Relaxed structures from a DFT study of Sn on Si's site next to interstitial F in SiO2 (P3221)

They can include metastable forms, forms that only their symmetry keeps from distorting, and reference structures, such as a clean host or a free molecule. Many lattices were held, and may come from another functional. Learned potentials proposed many of the starting structures, and made any amorphous part.

A supercell with the defect (1 F, 96 O, 47 Si and 1 Sn atoms, charge -1), relaxed in r2SCAN:
145
Lattice="-12.2981 4.2602 0 -2.4596 -12.7805 0 7.3788 4.2602 10.8321" pbc="T T T"
Si -6.034 -10.559 0.047
Si -8.49 2.284 0
Si -8.449 -6.278 0.071
O -2.192 -5.982 0.496
O -11.678 -5.873 0.525
O -9.561 -1.806 0.626
O -4.627 -1.818 0.619
O -12.006 2.45 0.625
O -7.021 2.481 0.636
O -4.569 -10.372 0.672
O -6.974 -6.034 0.673
O -12.041 -2.566 1.02
O -2.168 -2.559 1.118
O -4.553 -6.734 1.213
O -7.089 -2.512 1.16
O -4.578 1.731 1.218
O -9.505 1.817 1.169
O -9.384 -6.805 1.281
O -2.078 -10.991 1.392
Si -1.197 -6.534 1.651
Si -10.905 -6.505 1.773
Si -8.553 -2.276 1.799
Si -3.614 -2.295 1.786
Si -10.982 2.007 1.785
Si -6.048 1.985 1.824
Si -3.572 -10.783 1.893
Si -6.011 -6.527 1.868
O -11.561 -7.877 2.331
O -1.699 -7.902 2.334
O -11.442 0.596 2.419
O -6.536 -7.913 2.506
O -9.052 -3.655 2.465
O -4.13 -3.652 2.491
O -6.598 0.612 2.462
O -1.674 0.637 2.57
O -1.076 -5.404 2.811
O -8.488 -1.136 2.946
O -3.555 -1.145 2.916
O 1.331 -1.12 2.937
O -3.628 -9.606 3.021
O -10.872 -5.468 3.026
O -5.993 -5.404 3.032
O -5.995 3.122 2.971
Si -2.605 -8.475 3.538
Si -0.154 -4.287 3.515
Si -10.026 4.316 3.517
Si -7.513 -8.532 3.638
Si -9.968 -4.287 3.637
Si -7.562 0.008 3.61
Si -5.076 -4.236 3.667
Si -2.656 -0.027 3.654
O -1.087 -3.123 4.125
O -3.462 -7.257 4.151
O -8.507 1.166 4.218
O 1.357 1.192 4.201
O -8.448 -7.382 4.274
O -10.924 -3.15 4.264
O -6.01 -3.079 4.288
O -3.632 1.084 4.303
O -1.634 -9.062 4.699
O 0.714 -4.919 4.725
O -9.077 3.701 4.676
O -9.007 -4.865 4.804
O -1.79 -0.7 4.842
O -6.643 -0.593 4.793
O -4.151 3.602 4.812
O -4.168 -4.848 4.858
Si -8.586 2.323 5.348
Si 1.32 2.326 5.347
Si -8.51 -6.263 5.437
Si -3.599 -6.256 5.402
Si 1.28 -6.267 5.4
Si -1.258 -2.125 5.388
Si -6.105 -1.961 5.464
Si -3.688 2.201 5.47
O -9.574 -1.715 6.049
O 2.782 2.517 6.006
O -7.13 2.597 5.986
O -7.047 -6.046 6.08
O -2.177 -6.003 6.115
O 0.159 -1.861 6.112
O -4.652 -1.706 6.108
O -2.236 2.399 6.139
O -2.308 -2.79 6.412
O -4.608 -6.948 6.457
O 2.688 -2.421 6.499
O 0.309 1.861 6.515
O 0.291 -6.764 6.576
O -7.147 -2.472 6.583
O -4.739 1.722 6.601
O -7.074 6.025 6.59
Si -6.034 -6.698 7.162
Si -3.654 -2.345 7.22
Si 1.259 -2.256 7.225
Si -8.592 -2.219 7.239
Si -6.212 2.02 7.19
Si -1.121 2.005 7.236
Si 3.749 2.005 7.197
Si -1.148 -6.508 7.252
O -4.187 4.698 7.719
O 3.21 0.628 7.847
O -6.9 0.706 7.785
O -1.651 -7.895 7.896
O 3.185 -7.88 7.853
O -4.29 -3.676 7.864
O 0.851 -3.655 7.919
O -1.455 0.609 7.948
O -3.136 -1.288 8.308
O -5.847 -5.725 8.414
O -1.042 -5.398 8.42
O 3.693 -5.377 8.425
O 1.319 -1.099 8.356
O -6.122 3.102 8.388
O -1.078 3.149 8.378
O 3.79 3.124 8.362
F -5.577 -1.356 8.713
Si 2.279 -8.529 9.021
Si -5.133 -4.419 9.034
Si 4.499 -4.095 9.019
Si -2.435 -0.067 9.039
Si 2.238 0.051 9.009
Si -5.094 4.197 8.963
Si -0.145 4.275 9.047
Si -0.092 -4.271 9.079
O 3.514 -2.875 9.482
O -3.464 1.057 9.59
O 1.289 1.223 9.59
O -5.96 5.389 9.615
O 1.345 -7.404 9.698
O -1.018 -3.121 9.723
O -1.09 5.406 9.684
O -6.304 -3.618 9.753
O -4.03 -4.862 10.149
O -4.118 3.567 10.086
O 0.83 -4.903 10.247
O 5.666 3.597 10.167
O 0.771 3.68 10.239
O -1.572 -0.611 10.295
O 3.113 -0.481 10.268
O 5.202 -4.451 10.421
Sn -6.071 -1.856 10.577
Si -3.604 2.184 10.74
Si 3.675 -1.913 10.781
Si 6.224 2.225 10.797
Si 1.279 2.267 10.825

A supercell with the defect (1 F, 192 O, 95 Si and 1 Sn atoms, charge -1), relaxed in r2SCAN:
289
Lattice="-12.2981 4.2602 -10.8321 2.4596 12.7805 -10.8321 2.4596 -4.2602 -16.2481" pbc="T T T"
O -6.007 11.62 -34.931
Si -3.648 10.811 -32.502
O -2.182 11.007 -31.857
O -7.159 10.973 -31.812
O -4.655 10.289 -31.352
Si -8.54 6.258 -30.682
Si -6.107 10.508 -30.681
Si -1.18 10.488 -30.696
O -1.696 9.095 -30.068
O -9.052 4.868 -30.042
O -6.583 9.117 -30.022
O -8.47 7.373 -29.513
O -3.565 7.359 -29.494
O -6.019 11.638 -29.528
Si -7.536 8.517 -28.861
Si -2.624 8.514 -28.877
Si -5.08 12.78 -28.887
O 1.366 9.644 -28.265
O -3.554 9.677 -28.253
O -6.012 5.407 -28.241
O -8.454 9.673 -28.219
O -9.043 3.632 -27.714
O -6.601 7.9 -27.695
O -1.691 7.928 -27.694
O -4.152 12.165 -27.711
O -8.956 12.195 -27.62
Si -8.533 2.248 -27.071
Si -6.059 6.519 -27.068
Si -1.154 6.539 -27.067
Si -3.596 10.789 -27.078
Si -8.46 10.778 -27.032
O -9.495 6.735 -26.461
O -6.957 10.989 -26.481
O -2.123 11.033 -26.466
O -7.069 2.489 -26.437
O -4.591 6.755 -26.443
O 0.313 6.77 -26.438
O -9.53 1.747 -25.899
O -7.039 6.012 -25.886
O -2.138 6.026 -25.89
O -4.54 10.272 -25.868
O 0.316 10.265 -25.921
O -7.078 14.544 -25.921
O -9.367 10.259 -25.795
Si -6.073 1.995 -25.265
Si -8.513 6.253 -25.277
Si -3.604 6.259 -25.262
Si 1.302 6.254 -25.268
Si -6.021 10.496 -25.266
Si -1.144 10.52 -25.284
Si -8.543 14.765 -25.282
O -9.051 4.868 -24.651
O -4.16 13.389 -24.666
O -6.607 0.608 -24.638
O -4.136 4.873 -24.631
O 0.772 4.875 -24.62
O -6.568 9.117 -24.633
O -1.687 9.144 -24.641
O 3.243 9.13 -24.592
O -9.051 13.385 -24.625
O -6.011 3.112 -24.097
O -1.104 3.133 -24.101
O -8.47 7.377 -24.115
O -3.549 7.38 -24.098
O 1.361 7.372 -24.105
O -6.014 11.623 -24.105
O -1.073 11.641 -24.122
Si -7.55 0.009 -23.47
Si -9.987 4.269 -23.479
Si -5.067 4.258 -23.46
Si -7.534 8.527 -23.477
Si -2.614 8.534 -23.463
Si -5.093 12.793 -23.489
Si -0.166 4.273 -23.444
Si 2.289 8.507 -23.439
O -8.493 1.165 -22.854
O 3.853 5.416 -22.901
O -6.03 13.945 -22.859
O -3.563 1.137 -22.837
O -6.001 5.409 -22.825
O -1.078 5.429 -22.795
O -8.454 9.687 -22.841
O -3.556 9.687 -22.837
O 1.345 9.655 -22.815
O -6.621 -0.563 -22.275
O -4.126 3.64 -22.299
O 0.757 3.631 -22.281
O -9.036 3.673 -22.317
O -6.619 7.907 -22.299
O -1.676 7.929 -22.296
O 3.189 7.869 -22.259
O -9.017 12.196 -22.274
O -4.166 12.199 -22.312
Si 1.313 2.234 -21.699
Si -8.521 2.284 -21.683
Si -3.604 2.251 -21.664
Si -6.076 6.53 -21.661
Si 3.699 6.451 -21.667
Si -8.51 10.792 -21.662
Si -3.618 10.82 -21.683
Si -6.073 15.05 -21.679
Si -1.16 6.551 -21.621
Si 1.27 10.756 -21.632
O -7.05 2.488 -21.056
O -2.146 11.119 -21.099
O -2.13 2.446 -21.04
O 2.752 2.485 -21.017
O -9.531 6.782 -21.029
O -4.631 6.793 -21.014
O 0.294 6.798 -20.976
O -7.055 11.015 -21.011
O -9.543 15.287 -21.019
O 0.313 1.59 -20.606
O 2.663 5.815 -20.611
O -9.517 1.813 -20.506
O -4.6 1.757 -20.49
O -7.078 6.011 -20.504
O -2.204 6.039 -20.505
O -9.522 10.275 -20.515
O -4.599 10.314 -20.502
O 0.247 10.257 -20.484
O -7.07 14.554 -20.508
Si -1.128 1.828 -19.925
Si -6.07 1.993 -19.867
Si -8.532 6.272 -19.864
Si -1.222 10.571 -19.886
Si -8.531 14.773 -19.864
Si 1.275 6.19 -19.835
Si -3.638 6.303 -19.829
Si -6.051 10.534 -19.837
O -1.724 0.447 -19.334
O -1.911 9.272 -19.267
O -9.035 13.368 -19.251
O -6.603 0.611 -19.224
O 0.649 4.844 -19.207
O -9.059 4.891 -19.222
O -4.168 4.907 -19.21
O -6.574 9.147 -19.201
O -4.15 13.403 -19.207
O 3.382 9.145 -19.143
O -3.597 -1.21 -18.661
O 1.377 -1.163 -18.683
O -0.968 2.825 -18.69
O -6.024 3.118 -18.709
O -10.94 3.157 -18.704
O 1.716 7.248 -18.715
O -8.451 7.385 -18.695
O -3.633 7.426 -18.663
O -6.023 11.665 -18.68
O -1.122 11.689 -18.726
F -0.722 7.16 -18.385
Si -2.626 -0.055 -18.084
Si -0.223 4.104 -18.051
Si -9.994 4.283 -18.055
Si -5.087 4.259 -18.051
Si -2.825 8.703 -18.056
Si -9.977 12.765 -18.081
Si 2.314 -0.017 -18.045
Si -7.508 8.52 -18.04
Si 2.436 8.478 -18.015
Si -5.116 12.834 -18.039
O -3.823 9.919 -17.601
O -3.522 1.132 -17.46
O -6.073 14.006 -17.472
O 1.369 1.103 -17.391
O -8.469 1.156 -17.422
O -10.926 5.433 -17.417
O -6.032 5.388 -17.394
O 1.416 9.597 -17.44
O -8.457 9.658 -17.399
O -1.382 4.911 -17.322
O -1.671 -0.638 -16.913
O -4.165 3.611 -16.895
O 0.858 3.618 -16.935
O -9.068 3.656 -16.887
O -6.581 7.896 -16.873
O 0.796 12.118 -16.942
O -9.055 12.167 -16.895
O -4.234 12.312 -16.787
O -2.144 8.356 -16.638
Sn -1.147 6.672 -16.499
Si -1.148 -2.02 -16.264
Si -3.608 2.235 -16.273
Si -8.537 2.271 -16.253
Si 1.33 2.25 -16.251
Si 1.295 10.727 -16.289
Si -3.7 10.863 -16.286
Si -10.983 6.545 -16.248
Si -6.05 6.51 -16.228
Si -8.536 10.785 -16.244
O 0.626 6.876 -15.716
O -2.212 11.045 -15.678
O 0.311 -1.794 -15.61
O -2.158 2.439 -15.609
O -7.075 2.513 -15.618
O -4.587 6.717 -15.599
O -9.519 6.772 -15.613
O -7.084 11.034 -15.592
O 2.738 10.989 -15.607
O 0.247 10.244 -15.159
O -4.621 1.721 -15.115
O 0.328 1.772 -15.073
O -7.062 6.023 -15.06
O -9.54 10.285 -15.08
O -4.628 10.299 -15.082
O -2.089 6.076 -14.861
Si -6.07 1.99 -14.463
Si 1.406 6.269 -14.46
Si -1.214 10.507 -14.52
Si 1.304 -2.277 -14.427
Si -1.141 1.995 -14.442
Si -8.527 6.26 -14.441
Si -3.592 6.273 -14.387
Si -6.082 10.519 -14.431
O 0.776 4.897 -13.869
O -1.637 0.611 -13.771
O -9.071 4.877 -13.813
O -4.164 4.886 -13.769
O -6.608 9.129 -13.804
O -1.733 9.154 -13.818
O -1.1 11.636 -13.356
O 1.372 -1.143 -13.274
O -10.934 3.11 -13.288
O -6.005 3.092 -13.281
O -1.087 3.129 -13.292
O -8.478 7.371 -13.267
O 1.423 7.322 -13.22
O -3.659 7.411 -13.221
Si -0.145 4.292 -12.687
Si -0.166 12.756 -12.674
Si -2.6 -0.003 -12.626
Si -10.001 4.257 -12.646
Si -5.095 4.255 -12.626
Si -7.538 8.517 -12.632
Si -2.654 8.531 -12.646
Si 2.325 8.506 -12.617
O -3.542 1.15 -12.003
O 1.379 1.156 -12.008
O -10.941 5.393 -11.993
O -6.049 5.385 -11.976
O -1.077 5.409 -11.993
O 1.374 9.647 -11.99
O -3.561 9.697 -11.991
O -9.057 3.657 -11.477
O 0.809 3.67 -11.527
O -6.61 7.903 -11.461
O -1.689 7.919 -11.493
O 0.756 12.137 -11.496
O -1.693 -0.63 -11.441
O -4.175 3.639 -11.446
Si 1.313 2.294 -10.859
Si -3.621 2.259 -10.829
Si -6.08 6.519 -10.826
Si -1.154 6.541 -10.848
Si 1.297 10.771 -10.834
O 0.272 -1.815 -10.152
O -7.066 2.488 -10.211
O -2.161 2.517 -10.193
O -4.619 6.765 -10.192
O 0.306 6.777 -10.194
O -4.609 1.737 -9.659
O 0.306 1.792 -9.695
O -2.152 6.05 -9.67
O 0.302 10.273 -9.661
O -7.068 6.023 -9.644
Si 1.326 -2.252 -9.009
Si -6.073 1.991 -9.033
Si -1.151 2.005 -9.042
Si 1.314 6.244 -9.05
Si -3.611 6.278 -9.025
O -1.671 0.619 -8.408
O 0.809 4.835 -8.441
O -4.129 4.889 -8.385
O -6.005 3.121 -7.879
O -1.077 3.103 -7.857
O 1.389 7.34 -7.862
Si -0.127 4.257 -7.256
Si -2.606 0.004 -7.239
Si -5.072 4.264 -7.231
O -1.039 5.447 -6.675
O -3.523 1.149 -6.57
O -4.138 3.645 -6.065
O 0.789 3.67 -6.058
Si -3.616 2.266 -5.41
O -2.157 2.506 -4.766
O -4.632 1.762 -4.255
O 0.316 1.777 -4.251
Si -1.149 1.994 -3.611
O -1.668 0.604 -2.984

A supercell with the defect (192 O, 95 Si and 1 Sn atoms), relaxed in r2SCAN:
288
Lattice="-12.2981 4.2602 -10.8321 2.4596 12.7805 -10.8321 2.4596 -4.2602 -16.2481" pbc="T T T"
O -6.003 11.643 -34.952
Si -3.609 10.795 -32.509
O -7.079 11.023 -31.858
O -2.152 11.031 -31.857
O -4.615 10.297 -31.344
Si -8.559 6.307 -30.744
Si -6.074 10.517 -30.696
Si -1.156 10.52 -30.69
O -6.599 9.131 -30.056
O -1.695 9.137 -30.057
O -8.484 7.381 -29.539
O -3.553 7.359 -29.513
O -6.004 11.627 -29.523
Si -7.538 8.516 -28.89
Si -2.623 8.519 -28.886
Si -5.057 12.776 -28.904
O -6.006 5.368 -28.237
O -8.467 9.664 -28.241
O -3.561 9.667 -28.249
O 1.374 9.67 -28.238
O -9.14 4.038 -27.717
O -6.608 7.879 -27.731
O -1.684 7.913 -27.717
O -9.064 12.166 -27.717
O -4.135 12.172 -27.72
Sn -8.482 2.361 -27.08
Si -6.089 6.496 -27.081
Si -1.158 6.527 -27.082
Si -8.533 10.784 -27.075
Si -3.612 10.785 -27.08
O -9.561 6.752 -26.481
O -2.144 11.013 -26.451
O -6.7 2.645 -26.447
O -4.634 6.746 -26.427
O 0.304 6.766 -26.443
O -7.07 11.022 -26.441
O -7.061 14.448 -25.966
O -7.105 5.995 -25.926
O -2.16 6.021 -25.918
O -4.609 10.284 -25.908
O 0.326 10.296 -25.899
O -9.546 1.664 -25.642
Si -8.574 6.239 -25.306
Si 1.291 6.24 -25.276
Si -3.618 6.256 -25.27
Si -6.074 10.514 -25.272
Si -1.147 10.519 -25.277
Si -8.518 14.683 -25.321
Si -5.899 1.986 -25.21
O -6.6 0.626 -24.687
O -9.114 4.848 -24.671
O 0.757 4.842 -24.673
O -9.083 13.315 -24.682
O -4.135 4.871 -24.622
O -6.61 9.127 -24.645
O -1.672 9.133 -24.642
O 3.101 9.127 -24.604
O -4.138 13.386 -24.639
O -1.114 3.106 -24.107
O 1.318 7.313 -24.064
O -8.488 7.354 -24.133
O -3.545 7.376 -24.106
O -6.01 11.628 -24.1
O -1.097 11.636 -24.108
O -8.404 15.767 -24.137
O -5.893 3.03 -23.977
Si -7.521 0.014 -23.496
Si -10.031 4.262 -23.465
Si -0.18 4.263 -23.486
Si -7.551 8.501 -23.486
Si -2.608 8.526 -23.471
Si -5.076 12.782 -23.469
Si -5.02 4.262 -23.414
Si 2.22 8.484 -23.421
O -1.101 5.425 -22.852
O -8.448 1.148 -22.827
O -3.539 1.175 -22.83
O -5.998 5.39 -22.809
O 3.826 5.405 -22.832
O 1.288 9.627 -22.772
O -8.48 9.651 -22.838
O -3.544 9.677 -22.836
O -6.008 13.942 -22.843
O -6.571 -0.603 -22.34
O -9.065 3.647 -22.322
O 0.748 3.661 -22.312
O -6.616 7.889 -22.317
O -1.676 7.92 -22.297
O 3.199 7.894 -22.278
O -9.062 12.155 -22.308
O -4.145 12.175 -22.294
O -4.055 3.704 -22.243
Si -8.527 2.271 -21.669
Si 1.311 2.292 -21.68
Si -6.073 6.522 -21.655
Si -1.151 6.529 -21.67
Si 3.757 6.513 -21.657
Si -8.531 10.771 -21.671
Si -3.611 10.789 -21.662
Si -6.079 15.057 -21.672
Si -3.579 2.28 -21.647
Si 1.288 10.781 -21.64
O 2.783 2.6 -21.092
O -7.07 2.515 -21.02
O -2.114 2.484 -21.013
O -9.524 6.77 -21.015
O -4.612 6.773 -21.018
O 0.315 6.752 -21.034
O -7.066 11.014 -21.04
O -2.15 11.027 -21.019
O -9.534 15.275 -21.032
O -9.53 1.771 -20.503
O -4.598 1.776 -20.498
O 0.346 1.778 -20.484
O -7.068 6.021 -20.483
O -2.148 6.027 -20.5
O 2.772 5.997 -20.483
O -9.518 10.271 -20.492
O -4.608 10.277 -20.496
O -7.07 14.544 -20.503
O 0.309 10.307 -20.446
Si -6.065 1.997 -19.864
Si 1.307 6.248 -19.859
Si -3.609 6.257 -19.857
Si -6.072 10.517 -19.864
Si -8.533 14.78 -19.864
Si -1.119 1.995 -19.839
Si -8.531 6.256 -19.847
Si -1.165 10.529 -19.837
O 3.105 0.675 -19.352
O -6.58 0.597 -19.247
O -1.651 0.607 -19.212
O -9.061 4.871 -19.214
O -4.137 4.869 -19.227
O 0.77 4.87 -19.218
O -6.607 9.135 -19.228
O -1.693 9.138 -19.216
O 3.243 9.131 -19.22
O -9.059 13.398 -19.22
O -4.14 13.401 -19.224
O -3.534 -1.149 -18.685
O 1.362 -1.131 -18.654
O -10.933 3.112 -18.691
O -6.006 3.102 -18.684
O -1.083 3.112 -18.669
O -8.467 7.366 -18.674
O -3.545 7.363 -18.678
O 1.37 7.367 -18.695
O -6.008 11.634 -18.696
O -1.11 11.643 -18.667
Si 2.195 0.15 -18.125
Si -5.072 4.258 -18.057
Si -7.533 8.523 -18.052
Si 2.302 8.518 -18.057
Si -9.992 12.78 -18.053
Si -5.073 12.782 -18.056
Si -2.595 -0.002 -18.048
Si -9.998 4.257 -18.046
Si -0.176 4.291 -18.043
Si -2.623 8.524 -18.044
O -8.443 1.164 -17.464
O 1.222 1.304 -17.544
O -3.535 1.144 -17.412
O -10.931 5.406 -17.405
O -6.005 5.413 -17.424
O -1.127 5.45 -17.446
O -8.474 9.667 -17.415
O -3.569 9.67 -17.416
O 1.354 9.659 -17.426
O -6.009 13.928 -17.418
O -1.655 -0.608 -16.878
O -9.068 3.639 -16.874
O -4.139 3.647 -16.886
O -6.587 7.918 -16.887
O -1.685 7.935 -16.865
O -9.05 12.171 -16.887
O -4.143 12.169 -16.883
O 0.79 12.166 -16.884
O 0.738 3.742 -16.824
Si -8.522 2.246 -16.268
Si 1.258 2.317 -16.273
Si -6.057 6.532 -16.258
Si 1.307 10.773 -16.255
Si -1.131 -1.993 -16.238
Si -3.61 2.263 -16.247
Si -10.988 6.532 -16.244
Si -1.158 6.54 -16.25
Si -8.534 10.783 -16.248
Si -3.621 10.783 -16.244
O 0.342 -1.776 -15.604
O -7.07 2.493 -15.611
O -2.154 2.51 -15.601
O -9.527 6.745 -15.591
O -4.592 6.763 -15.625
O 0.313 6.753 -15.621
O -7.076 10.998 -15.594
O -2.154 11.013 -15.612
O 2.78 10.979 -15.631
O -4.608 1.755 -15.081
O 0.299 1.761 -15.094
O -7.046 6.03 -15.083
O -2.141 6.022 -15.074
O 2.769 6.02 -15.072
O -9.547 10.285 -15.089
O -4.613 10.274 -15.071
O 0.311 10.281 -15.08
Si 1.243 -2.28 -14.35
Si -6.07 1.991 -14.444
Si -1.156 1.997 -14.438
Si -8.512 6.221 -14.446
Si 1.3 6.243 -14.445
Si -3.608 6.259 -14.446
Si -6.075 10.495 -14.426
Si -1.153 10.516 -14.444
O -8.995 4.795 -13.861
O -1.679 0.609 -13.804
O -4.146 4.877 -13.812
O 0.774 4.855 -13.814
O -6.597 9.106 -13.785
O -1.676 9.133 -13.799
O -6.004 3.106 -13.274
O -1.087 3.102 -13.26
O 1.342 7.343 -13.258
O -3.552 7.375 -13.278
O -1.091 11.639 -13.281
O 1.266 -1.129 -13.211
O -8.459 7.316 -13.247
Si -9.978 4.193 -12.722
Si -2.616 -0.002 -12.636
Si -5.069 4.256 -12.638
Si -0.157 4.262 -12.633
Si -7.522 8.477 -12.612
Si -2.616 8.52 -12.634
Si 2.291 8.493 -12.644
Si -0.155 12.784 -12.639
O -11.011 5.335 -12.256
O -3.548 1.149 -11.997
O 1.372 1.179 -11.995
O -6.007 5.394 -11.983
O -1.096 5.414 -12.002
O -3.552 9.671 -12.003
O 1.375 9.66 -12.007
O -1.686 -0.62 -11.467
O -9.083 3.664 -11.473
O -4.124 3.65 -11.475
O 0.778 3.669 -11.452
O -1.685 7.908 -11.461
O 0.782 12.162 -11.478
O -6.584 7.877 -11.437
Si -3.607 2.266 -10.83
Si 1.309 2.284 -10.819
Si -6.007 6.507 -10.809
Si -1.139 6.527 -10.829
Si 1.302 10.777 -10.837
O -4.513 6.762 -10.253
O 0.304 -1.77 -10.198
O -7.076 2.512 -10.2
O -2.146 2.499 -10.189
O 0.333 6.768 -10.214
O -4.614 1.77 -9.665
O 0.315 1.767 -9.653
O 0.3 10.287 -9.663
O -2.1 6.018 -9.628
O -6.874 5.974 -9.542
Si 1.306 -2.264 -9.028
Si -6.077 2.008 -9.03
Si -1.15 1.996 -9.018
Si -3.582 6.251 -9.032
Si 1.314 6.256 -9.034
O -1.682 0.608 -8.39
O -4.135 4.873 -8.401
O 0.772 4.874 -8.405
O -6.016 3.127 -7.862
O 1.376 7.369 -7.863
O -1.087 3.108 -7.845
Si -2.612 0.003 -7.212
Si -5.077 4.276 -7.228
Si -0.148 4.264 -7.223
O -3.533 1.161 -6.573
O -1.08 5.414 -6.579
O -4.148 3.658 -6.057
O 0.807 3.658 -6.067
Si -3.614 2.28 -5.41
O -2.162 2.536 -4.755
O -4.616 1.76 -4.252
O 0.294 1.792 -4.252
Si -1.158 2.023 -3.595
O -1.684 0.633 -2.97
